Relaxed surfaces of ZrTi3Ta16N24 (P312)

Miller indices refer to the conventional cell with roughly a = 5.2 Å, c = 20.6 Å. A slab's termination, or an adsorbate's site, needn't be the most stable one. Unless it was free, the lattice is the bulk crystal's, which may come from another functional.

A (11-20) slab (96 N, 64 Ta, 12 Ti and 4 Zr atoms), relaxed in r2SCAN:
176
Lattice="8.9908 0 0 0 20.6258 0 0 0 26.3041" pbc="T T F"
Ta 5.976 7.717 7.73
Ta 3.012 7.751 7.728
Ta 3.023 17.939 7.663
Ta 5.982 17.952 7.677
Ta 8.989 7.736 7.838
Ta 8.982 17.931 7.78
N 1.545 19.24 8.251
N 7.409 19.298 8.341
N 4.526 19.352 8.327
N 1.587 6.423 8.395
N 4.501 6.371 8.439
N 7.405 6.441 8.401
N 1.584 9.033 8.397
N 4.487 9.102 8.437
N 7.401 9.051 8.388
N 1.585 16.642 8.355
N 4.512 16.613 8.413
N 7.403 16.677 8.393
Zr 2.948 20.602 9.223
Ti 6.01 5.248 9.432
Ti 2.976 10.229 9.421
Ta 2.996 15.473 9.44
Ti 6.011 15.51 9.412
Ta 6.036 20.565 9.362
Ta 2.987 5.229 9.462
Ta 6.003 10.257 9.454
N 4.543 1.281 9.929
N 4.492 3.938 10
N 4.498 11.539 9.986
N 4.494 14.191 9.986
N 7.384 1.268 10.086
Ta 1.43 17.994 10.145
Ta 7.566 18.008 10.15
N 1.559 1.281 10.177
N 1.577 3.963 10.189
N 7.389 3.972 10.189
Ta 1.423 7.741 10.193
Ta 4.494 7.74 10.214
Ta 7.566 7.739 10.193
N 1.598 11.51 10.176
N 7.404 11.529 10.17
N 1.588 14.21 10.168
N 7.391 14.231 10.173
Ta 4.491 18.017 10.164
Ta 8.985 2.631 10.814
Ta 0 12.873 10.797
Ta 3.052 2.615 10.941
Ta 5.935 2.608 10.92
Ta 3.054 12.859 10.933
Ta 5.935 12.882 10.931
N 6.008 19.345 10.932
N 2.942 19.35 10.945
N 2.944 6.415 11.023
N 6.037 6.425 11.009
N 2.951 9.057 11.002
N 6.045 9.07 11.016
N 2.947 16.688 10.987
N 6.037 16.703 10.98
N 0.009 6.414 11.132
N 8.977 9.069 11.126
N 0.013 16.683 11.105
N 0.044 19.327 11.071
Ta 1.487 0.01 11.826
Zr 7.526 0.012 11.893
Ti 1.449 5.154 11.909
Ta 7.519 5.167 11.897
Ta 1.464 10.321 11.88
Ti 7.542 10.339 11.897
Ti 1.451 15.411 11.875
Ta 7.526 15.427 11.864
N 0.05 1.31 12.64
N 0.001 3.908 12.637
N 8.984 11.575 12.618
N 0.005 14.182 12.611
N 2.946 1.308 12.662
N 6.02 1.303 12.739
N 2.938 3.927 12.716
N 6.048 3.92 12.723
N 2.946 11.561 12.71
N 6.052 11.566 12.696
N 2.936 14.193 12.688
N 6.042 14.197 12.701
Ta 3.054 18.018 12.73
Ta 5.944 18.011 12.739
Ta 3.051 7.746 12.762
Ta 5.937 7.744 12.762
Ta 0.008 18.008 12.84
Ta 8.99 7.745 12.865
Ta 4.494 12.88 13.439
Ta 4.503 2.618 13.464
Ta 1.442 12.882 13.542
Ta 7.546 12.879 13.542
Ta 1.448 2.614 13.565
Ta 7.549 2.608 13.574
N 1.547 6.429 13.603
N 7.432 6.433 13.616
N 1.557 9.06 13.608
N 7.441 9.065 13.594
N 1.553 16.705 13.581
N 7.434 16.698 13.589
N 1.524 19.322 13.565
N 7.441 19.318 13.642
N 4.501 6.444 13.693
N 4.489 9.05 13.686
N 4.496 16.717 13.667
N 4.546 19.316 13.664
Ta 3.03 5.199 14.44
Ti 5.946 5.215 14.429
Ti 3.046 10.286 14.407
Ta 5.96 10.305 14.424
Ta 3.023 15.459 14.407
Ti 5.944 15.472 14.395
Zr 3.031 20.614 14.411
Ta 5.982 20.616 14.478
N 4.54 1.298 15.233
N 4.508 3.943 15.199
N 4.482 11.556 15.178
N 4.505 14.212 15.172
N 1.542 3.923 15.324
N 7.443 3.938 15.317
N 1.55 11.556 15.288
N 7.447 11.569 15.302
N 1.541 14.2 15.295
N 7.439 14.211 15.281
N 1.513 1.281 15.372
N 7.437 1.276 15.359
Ta 1.44 7.744 15.373
Ta 7.549 7.767 15.371
Ta 1.44 18.017 15.384
Ta 7.548 18.011 15.363
Ta 4.495 7.753 15.507
Ta 4.49 17.995 15.49
Ta 8.986 2.609 16.14
N 2.896 6.395 16.132
N 6.083 6.416 16.136
N 2.908 9.097 16.134
N 6.094 9.116 16.128
Ta 3.07 12.886 16.111
Ta 5.918 12.885 16.111
Ta 8.99 12.886 16.09
N 2.894 16.654 16.115
N 6.072 16.663 16.115
N 6.054 19.345 16.127
Ta 3.071 2.618 16.154
Ta 5.926 2.632 16.159
N 2.888 19.358 16.218
N 8.989 6.434 16.318
N 0.002 9.087 16.318
N 8.988 16.688 16.304
N 0.047 19.345 16.375
Ta 7.483 15.397 16.842
Ta 1.541 0.061 16.942
Ti 1.516 5.115 16.892
Ta 7.491 5.153 16.864
Ta 1.508 10.369 16.85
Ti 7.471 10.396 16.883
Ti 1.515 15.377 16.872
Zr 7.444 0.024 17.081
N 2.908 3.949 17.912
N 0.017 4.013 17.891
N 6.08 3.984 17.949
N 8.983 11.523 17.868
N 2.906 11.575 17.916
N 6.08 11.593 17.907
N 2.91 14.185 17.904
N 6.082 14.203 17.909
N 0.005 14.255 17.865
N 0.031 1.274 17.977
N 2.913 1.327 17.963
N 6.04 1.386 18.053
Ta 4.487 2.695 18.524
Ta 4.494 12.889 18.466
Ta 1.487 2.674 18.627
Ta 7.519 2.687 18.642
Ta 1.481 12.909 18.575
Ta 7.507 12.874 18.576

A (10-14) slab (72 N, 48 Ta, 9 Ti and 3 Zr atoms), relaxed in r2SCAN with the first 44 atoms held:
132
Lattice="5.1908 0 0 0 27.3634 0 0 0 24.5577" pbc="T T F"
N 0.889 3.775 10.91
N 1.742 10.589 10.888
N 1.693 24.329 10.928
N 0.891 17.511 10.955
Ta 0.84 8.61 11.133
Ta 1.759 1.794 11.16
Ta 1.756 15.532 11.204
Ta 0.837 22.343 11.183
N 1.791 6.657 11.351
N 0.82 13.6 11.394
N 1.792 20.394 11.396
N 0.803 27.198 11.384
Ta 2.595 4.737 11.673
Zr 0 11.608 11.699
Ta 2.595 18.48 11.726
Ti 0 25.29 11.699
N 3.498 2.861 11.959
N 4.269 9.655 11.959
N 3.496 16.596 12.005
N 4.301 23.415 11.976
Ta 3.513 7.656 12.228
Ta 4.269 0.841 12.252
Ta 4.274 14.577 12.299
Ta 3.517 21.391 12.275
N 4.3 5.632 12.527
N 3.498 26.185 12.546
N 3.448 12.55 12.598
N 4.301 19.366 12.575
Ti 0 3.758 12.807
Ta 2.595 10.624 12.829
Ta 2.595 24.305 12.829
Ti 0 17.489 12.85
N 0.803 1.848 13.12
N 1.775 8.684 13.073
N 0.804 15.582 13.168
N 1.793 22.388 13.154
Ta 0.839 6.7 13.324
Ta 1.759 27.252 13.345
Ta 1.757 13.622 13.395
Ta 0.836 20.438 13.368
N 1.695 4.717 13.577
N 1.692 18.452 13.624
N 0.89 25.271 13.594
N 0.922 11.617 13.669
N 3.599 6.677 7.589
N 4.243 13.471 7.585
N 3.599 20.433 7.634
N 4.145 27.244 7.649
N 4.468 9.718 7.944
Ta 3.453 11.611 7.919
N 3.302 16.746 7.942
N 3.318 2.922 7.976
Ta 4.3 4.799 7.956
Ta 4.3 18.568 8.001
N 4.465 23.452 7.985
Ta 3.452 25.354 7.987
Zr 2.697 14.703 8.26
Ti 2.752 0.984 8.41
Ta 5.045 7.741 8.389
N 1.726 12.576 8.443
Ta 5.05 21.487 8.441
N 0.847 5.758 8.459
N 0.854 19.519 8.513
N 1.731 26.295 8.491
Ta 1.644 3.81 8.945
Ta 0.959 10.632 8.934
Ta 1.627 17.577 8.989
Ta 0.947 24.348 8.983
N 0.902 1.781 9.122
N 1.709 8.587 9.111
N 0.852 15.525 9.153
N 1.713 22.326 9.157
Ti 2.444 6.635 9.259
Ta 0.099 13.548 9.29
Ti 2.45 20.386 9.316
Ta 0.124 27.213 9.305
N 4.342 11.661 9.71
N 3.424 4.828 9.764
N 3.421 18.572 9.808
N 4.358 25.362 9.799
Ta 4.362 2.857 9.977
Ta 3.429 9.67 9.956
Ta 4.354 16.596 10.022
Ta 3.426 23.408 10
N 3.52 0.889 10.189
N 4.27 7.682 10.17
N 3.525 14.608 10.189
N 4.269 21.42 10.219
N 3.517 0.793 14.315
N 4.3 7.617 14.321
N 4.267 21.369 14.333
N 3.522 14.526 14.358
Ta 3.428 5.634 14.511
Ta 4.359 26.186 14.527
Ta 4.358 12.554 14.58
Ta 3.424 19.381 14.552
N 4.349 3.675 14.705
N 3.421 24.219 14.741
N 3.443 10.603 14.762
N 4.359 17.424 14.752
Ta 0.118 1.816 15.19
Zr 2.455 8.688 15.223
Ta 0.127 15.573 15.248
Ti 2.444 22.417 15.247
N 1.68 6.672 15.388
N 0.905 13.639 15.431
N 1.707 20.469 15.393
N 0.899 27.258 15.382
Ta 0.945 4.669 15.52
Ta 1.649 11.616 15.617
Ta 0.944 18.445 15.569
Ta 1.642 25.237 15.56
N 1.731 2.73 16.011
N 0.846 23.293 16.047
Ti 2.746 0.698 16.094
N 0.83 9.668 16.103
Ti 2.762 14.421 16.14
N 1.73 16.496 16.059
Ta 5.042 21.313 16.112
Ta 5.023 7.511 16.155
Ta 3.449 3.665 16.517
N 4.454 5.575 16.536
N 3.314 26.122 16.531
Ta 4.318 10.595 16.597
N 3.333 12.498 16.569
Ta 3.45 17.431 16.562
N 4.463 19.343 16.563
Ta 4.299 24.252 16.551
N 4.148 1.786 16.859
N 4.143 15.544 16.902
N 3.596 22.377 16.917
N 3.711 8.657 17.005

A (10-13) slab (72 N, 48 Ta, 9 Ti and 3 Zr atoms), relaxed in r2SCAN with the first 55 atoms held:
132
Lattice="5.1908 0 0 2.5954 24.6434 0 0 0 27.845" pbc="T T F"
N 4.3 13.098 11.654
Ta 0.837 2.361 11.788
N 1.775 16.196 11.776
Ti 5.191 5.351 11.894
Ta 4.269 8.315 12.041
N 6.113 19.183 11.963
Ti 5.191 11.28 12.19
N 3.486 22.188 12.227
N 1.792 0.46 12.267
Ta 6.029 14.265 12.298
N 4.301 3.532 12.426
N 3.498 6.354 12.61
Ta 4.351 20.261 12.745
N 5.994 9.431 12.762
N 1.695 12.336 12.82
Ta 5.191 23.253 12.857
Ta 3.517 1.568 13.001
Ta 2.595 4.531 13.148
N 4.338 15.322 13.113
N 3.416 18.374 13.2
Ta 1.759 7.521 13.254
N 6.091 21.426 13.392
Ta 3.435 13.395 13.627
N 6.897 24.248 13.576
N 1.793 2.677 13.734
N 0.89 5.594 13.774
Zr 2.595 16.443 13.775
Ta 6.869 19.466 13.961
N 3.485 8.575 14.071
N 4.387 11.491 14.112
Ti 2.595 22.426 14.107
Ta 0.836 0.775 14.214
N 1.673 14.544 14.302
N 6.044 17.5 14.537
Ta 4.354 6.647 14.591
Ta 5.191 9.633 14.694
N 3.399 20.581 14.684
N 4.288 23.487 14.74
Ta 6.108 12.601 14.843
N 4.288 1.833 15.025
Ta 5.191 15.623 15.03
N 3.398 4.738 15.082
N 0.903 7.814 15.235
Ta 4.352 18.67 15.178
N 1.704 10.638 15.417
N 4.371 13.736 15.538
Ta 6.028 24.545 15.551
Ti 2.595 2.891 15.657
N 3.518 16.722 15.726
Ta 1.673 5.854 15.803
Ti 2.595 8.82 15.952
N 6.082 19.728 15.989
N 6.983 22.644 16.03
Ta 3.434 11.805 16.06
N 1.705 1.072 16.189
N 4.18 6.61 7.64
N 3.31 9.431 7.652
Ta 3.452 4.818 8.198
Ti 2.714 7.697 8.298
Ta 1.923 10.548 8.334
N 4.464 2.968 8.472
N 6.187 24.601 8.547
N 1.723 5.817 8.571
N 6.072 8.763 8.803
N 3.32 11.741 9.037
Ta 5.054 1.097 9.203
Ta 6.894 22.802 9.158
Ta 0.939 4.006 9.348
Ta 5.301 6.868 9.286
N 5.903 20.995 9.364
Ta 4.345 9.935 9.478
N 6.848 17.731 9.46
N 3.45 23.819 9.535
N 1.715 2.039 9.797
N 4.36 5.111 10.008
N 3.522 8.014 10.034
Ta 6.058 15.936 10.022
Zr 5.302 19.026 9.995
Ti 2.452 0.148 10.211
N 6.076 11.041 10.254
N 1.867 14.092 10.292
Ta 4.224 21.968 10.278
N 4.327 16.963 10.426
Ta 3.426 3.223 10.486
N 3.444 19.966 10.727
Ta 1.746 9.1 10.822
Ta 2.594 12.222 10.802
N 4.273 1.291 10.972
N 6.017 23.065 10.951
Ta 2.707 18.034 11.14
Ta 3.563 15.1 11.165
N 1.694 4.275 11.276
N 0.805 7.192 11.315
N 3.501 10.27 11.422
Ta 6.947 21.141 11.443
N 0.918 3.889 16.434
N 3.394 6.946 16.532
Ta 6.944 17.789 16.496
N 4.272 9.884 16.574
Ta 2.721 20.848 16.743
Ta 3.556 23.747 16.689
Ta 5.106 1.955 16.896
N 1.701 12.86 16.919
N 6.033 15.878 16.946
Ta 4.373 5.054 17.026
N 3.491 18.967 17.19
Ta 6.004 10.931 17.373
N 4.332 21.872 17.421
N 3.505 3.107 17.522
N 4.468 0.123 17.571
Zr 5.043 14.046 17.665
Ta 4.239 17.001 17.654
N 1.714 9.042 17.806
Ti 5.347 19.86 17.781
Ta 6.049 22.877 17.81
N 0.896 6.064 17.867
N 4.264 12.075 18.11
Ta 2.016 4.178 18.224
N 3.42 15.141 18.399
N 6.748 21.049 18.386
Ta 3.495 10.114 18.511
N 5.922 18.002 18.474
Ta 2.561 7.264 18.582
Ta 2.422 13.017 18.747
Ta 1.719 16.128 18.766
N 3.488 5.405 19.008
N 4.274 8.298 19.222
N 1.818 11.171 19.383
N 6.295 14.271 19.432
Ti 5.097 6.565 19.489
Ta 6.028 9.295 19.652
N 1.471 7.409 20.255

A (2-1-11) slab (96 N, 64 Ta, 12 Ti and 4 Zr atoms), relaxed in r2SCAN with the first 75 atoms held:
176
Lattice="8.9908 0 0 4.4954 20.7884 0 0 0 27.0347" pbc="T T F"
Ta 7.541 6.939 11.37
Ta 10.44 6.939 11.37
Ta 4.496 6.929 11.454
Ti 5.994 14.668 11.499
Ta 11.988 14.66 11.498
Ta 3.042 1.744 11.643
Ta 5.948 1.744 11.642
Ta 8.991 1.754 11.565
N 4.488 10.706 11.809
N 7.442 10.693 11.908
N 10.547 10.695 11.896
N 2.939 5.512 12.066
N 6.044 5.514 12.053
N 4.503 13.343 12.142
Ta 5.994 19.816 12.147
Zr 11.988 19.816 12.147
N 8.999 5.501 12.152
N 7.435 13.332 12.227
N 10.539 13.331 12.241
N 6.051 8.149 12.397
N 2.946 8.151 12.385
N 8.984 8.138 12.484
Ta 4.496 17.091 12.728
Ta 7.537 17.1 12.65
Ta 10.444 17.1 12.651
Ti 1.498 4.177 12.795
Ta 7.492 4.184 12.796
Ta 8.991 11.916 12.839
Ta 3.046 11.905 12.924
Ta 5.944 11.905 12.924
N 9.031 0.216 13.123
N 2.938 0.212 13.156
N 6.013 0.204 13.224
N 6.044 15.675 13.334
N 11.932 15.674 13.343
N 8.996 2.857 13.439
Ti 7.492 9.26 13.434
Ta 10.489 9.26 13.434
N 8.996 15.663 13.43
N 2.941 2.846 13.525
N 6.044 2.845 13.535
N 6.013 18.317 13.644
N 9.031 18.304 13.746
N 11.929 18.308 13.713
Ta 3.046 6.615 13.945
Ta 5.944 6.615 13.945
Ta 8.991 6.605 14.03
Ta 4.496 1.43 14.14
Ta 7.492 14.336 14.073
Ti 10.489 14.344 14.074
Ta 1.453 1.42 14.217
Ta 7.537 1.42 14.219
N 8.984 10.382 14.385
N 2.946 10.369 14.484
N 6.051 10.371 14.471
N 1.548 5.19 14.628
N 7.435 5.188 14.641
N 4.503 5.177 14.727
N 8.999 13.019 14.717
Zr 7.492 19.492 14.722
Ta 10.489 19.492 14.722
N 2.939 13.008 14.802
N 6.044 13.007 14.816
N 7.442 7.827 14.96
N 10.547 7.825 14.972
N 4.488 7.814 15.059
Ta 5.948 16.776 15.226
Ta 12.032 16.776 15.225
Ta 8.991 16.767 15.303
Ta 2.997 3.86 15.371
Ti 5.994 3.853 15.37
Ta 4.496 11.592 15.414
Ta 7.541 11.581 15.499
Ta 10.44 11.581 15.499
N 9.031 20.681 15.698
Ta 7.51 17.674 7.642
Ta 4.48 17.648 7.749
Ta 10.482 17.688 7.655
N 6.094 16.296 8.149
N 9.007 16.273 8.202
N 11.893 16.332 8.188
N 6.042 18.893 8.383
N 11.896 18.946 8.475
N 9.013 19.013 8.47
Ta 5.972 7.158 8.95
Ta 8.984 7.136 9.031
Ta 3.027 7.189 8.959
Ta 7.514 14.967 9.076
Ti 10.483 14.995 9.056
N 1.59 5.786 9.442
N 8.98 13.496 9.393
N 4.507 5.736 9.502
N 7.412 5.796 9.463
N 2.887 11.112 9.493
N 6.09 11.118 9.471
Zr 7.428 20.136 9.553
N 7.43 8.389 9.738
N 10.555 8.373 9.721
N 6.074 13.725 9.721
N 11.883 13.728 9.703
Ta 10.512 20.094 9.667
N 4.49 8.452 9.835
Ta 5.924 17.41 10.096
Ta 8.983 17.44 10.11
Ta 12.053 17.429 10.098
Ta 4.491 12.266 10.227
N 4.537 0.528 10.444
Ta 3.005 4.502 10.389
Ti 6.011 4.538 10.356
Ta 7.48 12.283 10.379
Ta 10.491 12.276 10.356
N 7.365 0.519 10.592
N 1.564 0.511 10.699
Ta 6.024 9.625 10.722
Ti 2.93 9.653 10.669
N 10.515 16.01 10.748
N 4.49 3.159 10.83
N 7.463 15.996 10.755
N 4.501 15.988 10.881
N 1.592 3.155 11.023
N 7.38 3.158 11.022
N 10.492 18.654 11.044
N 7.43 18.661 11.072
N 4.537 18.631 11.185
N 7.384 15.361 15.85
N 10.58 15.359 15.849
N 5.999 20.65 15.826
N 11.924 20.643 15.797
N 4.502 2.538 15.996
Ti 3.059 8.92 15.99
Ta 5.949 8.926 16.003
N 4.483 15.352 16.043
N 1.532 2.497 16.112
N 7.453 2.51 16.104
N 10.554 18.01 16.169
N 7.362 18.003 16.276
N 4.536 17.989 16.42
Ta 7.541 6.287 16.53
Ti 6.028 13.979 16.523
Ta 11.989 14 16.496
Ta 1.459 6.298 16.552
Ta 4.502 6.262 16.7
Ta 3.067 1.089 16.771
Ta 5.921 1.105 16.773
Ta 8.983 1.081 16.751
N 10.506 10.067 16.947
N 4.488 10.061 16.987
N 7.444 10.082 17.036
N 2.891 4.855 17.176
N 6.09 4.856 17.173
Ta 6.011 19.215 17.206
Zr 11.923 19.171 17.322
N 8.989 4.879 17.366
N 7.387 12.679 17.422
N 10.578 12.669 17.441
N 4.508 12.799 17.37
N 2.914 7.525 17.525
N 6.106 7.508 17.518
N 9.032 7.526 17.571
Ti 1.512 3.494 17.805
Ta 7.498 3.535 17.783
Ta 3.049 11.27 17.916
Ta 5.9 11.347 17.892
Ta 8.969 11.311 17.949
Ti 7.697 8.64 18.321
Ta 10.497 8.807 18.412
N 4.515 20.298 18.386
N 7.399 20.361 18.391
N 10.531 20.41 18.48
N 2.903 2.188 18.678
N 6.08 2.218 18.714
N 9.005 2.259 18.658
Ta 4.484 0.862 19.124
Ta 1.482 0.825 19.212
Ta 7.514 0.837 19.227
N 8.958 9.637 19.363

A (11-21) slab (96 N, 64 Ta, 12 Ti and 4 Zr atoms), relaxed in r2SCAN with the first 75 atoms held:
176
Lattice="8.9908 0 0 -4.4954 20.7884 0 0 0 27.0182" pbc="T T F"
Ta 0 8.131 11.437
Ta 3.046 8.12 11.352
Ta 5.944 8.12 11.352
Ta 1.498 0.324 11.49
Zr 7.492 0.324 11.49
Ta 4.496 13.306 11.543
Ta -1.449 13.316 11.628
Ta 1.449 13.316 11.627
N 0.005 4.354 11.793
N 2.941 4.365 11.879
N 6.044 4.366 11.889
N -1.549 9.546 12.036
N 1.556 9.547 12.048
N 0.04 1.717 12.141
N 4.488 9.558 12.135
Ti -2.997 15.964 12.138
Ta 2.997 15.956 12.138
N 2.938 1.721 12.174
N 6.013 1.73 12.242
N 1.548 6.908 12.367
N 7.435 6.91 12.38
N 4.503 6.921 12.466
Ta -1.454 18.606 12.65
Ta 1.453 18.606 12.651
Ta 4.496 18.616 12.728
Ta 4.496 3.145 12.826
Ti 2.997 10.88 12.777
Ta 5.994 10.88 12.777
Ta 1.453 3.154 12.903
Ta 7.537 3.155 12.904
N 4.503 14.84 13.088
N -1.556 14.85 13.174
N 1.548 14.852 13.187
N -2.978 20.03 13.312
Ta 2.997 5.804 13.416
Ti 5.994 5.797 13.417
N 4.488 12.202 13.42
N 0.04 20.043 13.413
N 2.938 20.039 13.381
N -1.549 12.215 13.519
N 1.556 12.213 13.507
N -2.947 17.394 13.666
N 2.941 17.396 13.675
N 0.005 17.406 13.762
Ta -1.449 8.444 13.927
Ta 1.449 8.444 13.927
Ta 4.496 8.455 14.012
Zr 2.997 0.648 14.065
Ta 5.994 0.648 14.065
Ta 0 13.63 14.118
Ta 3.046 13.64 14.203
Ta 5.944 13.64 14.202
N 4.501 4.678 14.368
N 1.549 4.69 14.464
N 7.437 4.689 14.454
N 2.946 9.87 14.611
N 6.051 9.871 14.623
N 4.535 2.041 14.716
N 7.433 2.045 14.749
N -0.007 9.882 14.71
Ta -1.498 16.28 14.714
Ti 1.498 16.288 14.713
N 1.517 2.054 14.817
N 6.044 7.232 14.942
N 0.008 7.245 15.041
N 2.939 7.234 14.956
Ta -3.042 18.93 15.226
Ta 3.042 18.93 15.225
Ta 0.001 18.94 15.303
Ta 0.001 3.469 15.401
Ti -1.498 11.204 15.352
Ta 1.498 11.204 15.352
Ta 3.042 3.479 15.479
Ta 5.948 3.479 15.478
N 0.008 15.164 15.664
Ta -1.489 17.925 7.653
Ta 1.482 17.929 7.662
Ta 4.484 17.934 7.762
N -2.951 19.289 8.069
N 2.885 19.35 8.14
N 0.013 19.389 8.129
N -2.918 16.717 8.496
N 0.008 16.675 8.546
N 2.901 16.752 8.521
Zr 2.956 0.008 8.878
Ta -1.476 7.898 8.932
Ta 1.466 7.867 8.941
Ta 4.501 7.923 9.012
Ta 1.516 20.778 8.989
N 4.525 1.515 9.336
N 2.905 9.27 9.422
N 6.073 9.26 9.444
N 1.593 3.944 9.477
N 7.384 3.925 9.454
N -0.013 9.319 9.487
N 7.383 1.292 9.584
N 1.55 1.332 9.713
N 2.93 6.684 9.702
N 6.055 6.669 9.719
Ta -1.497 15.675 9.732
Ti 1.51 15.707 9.703
N 0.002 6.604 9.817
Ta -3.071 18.282 10.099
Ta -0.012 18.299 10.106
Ta 3.06 18.297 10.093
Ta 0.006 2.8 10.207
Ta 2.993 2.782 10.338
Ta 5.991 2.752 10.339
Ti -1.517 10.52 10.338
Ta 1.493 10.56 10.37
N -0.005 14.512 10.488
Ti 1.566 5.409 10.653
Ta 7.449 5.427 10.702
N -2.9 14.541 10.669
N 2.885 14.54 10.663
N -1.555 19.739 10.724
N 1.488 19.736 10.686
N 0.006 11.893 10.807
N 4.535 19.723 10.854
N 2.897 11.898 11.005
N 6.106 11.9 11.001
N -1.542 17.089 11.097
N 1.531 17.102 11.085
N 4.499 17.086 11.207
N 2.954 15.172 15.746
N -2.959 15.166 15.763
N 1.562 20.347 15.827
N -1.626 20.369 15.93
Ti 1.433 6.142 15.97
Ta 7.534 6.132 15.988
N -0.01 12.515 15.976
N 2.96 12.548 16.096
N 6.031 12.537 16.082
N 4.541 20.391 16.072
N -1.611 17.703 16.187
N 1.592 17.707 16.186
N 4.49 17.741 16.368
Ta 1.518 1.016 16.534
Ta 3.037 8.769 16.53
Ta 5.946 8.772 16.518
Zr 7.433 0.993 16.632
Ta -0.003 8.797 16.684
Ta -1.425 13.958 16.738
Ta 1.422 13.96 16.738
Ta 4.494 13.96 16.715
N 2.976 5 16.93
N 0.018 5.015 16.97
N 6.017 4.996 16.994
Ta 2.999 16.562 17.127
N -1.594 10.208 17.163
N 1.605 10.211 17.164
Ti -2.983 16.542 17.16
N 0.027 2.273 17.424
N 2.903 2.39 17.423
N 4.497 10.192 17.355
N 6.052 2.44 17.493
N 1.576 7.548 17.507
N -1.603 7.556 17.497
N 4.465 7.542 17.559
Ta 5.993 11.532 17.768
Ti 2.977 11.562 17.794
Ta 1.444 3.799 17.887
Ta 4.504 3.782 17.946
Ta 7.584 3.783 17.888
Ti 5.836 6.386 18.336
N -1.584 15.477 18.345
N 1.587 15.497 18.349
N 4.502 15.552 18.294
Ta 3.042 6.312 18.362
N 4.485 12.818 18.636
N -1.594 12.879 18.684
N 1.585 12.898 18.674
Ta -0.003 14.257 19.072
Ta -3.014 14.289 19.164
Ta 3.009 14.257 19.169
N 4.521 5.433 19.36
